Relaxed crystal structures

Ti4Fe2O (Fd-3m), relaxed in HSE06:
{"group": "Fd-3m", "origin": 2, "cell": {"a": 11.422}, "sites": [["Ti", "16c", 0, 0, 0], ["Ti", "48f", 0.4399, 0.125, 0.125], ["Fe", "32e", 0.2098, 0.2098, 0.2098], ["O", "16d", 0.5, 0.5, 0.5]]}

CaVO2 (R-3m), relaxed in HSE06:
{"group": "R-3m", "cell": {"a": 3.224, "c": 15.392}, "sites": [["Ca", "3a", 0, 0, 0], ["V", "3b", 0, 0, 0.5], ["O", "6c", 0, 0, 0.2421]]}

Ca2V3O8 (C2/m), relaxed in HSE06:
{"group": "C2/m", "cell": {"a": 11.151, "b": 6.17, "c": 4.858, "beta": 111.28}, "sites": [["Ca", "4i", 0.276, 0, 0.8396], ["V", "2a", 0, 0, 0], ["V", "4h", 0, 0.271, 0.5], ["O", "4i", 0.0994, 0, 0.3915], ["O", "4i", 0.3995, 0, 0.5484], ["O", "8j", 0.1033, 0.2177, 0.8846]]}
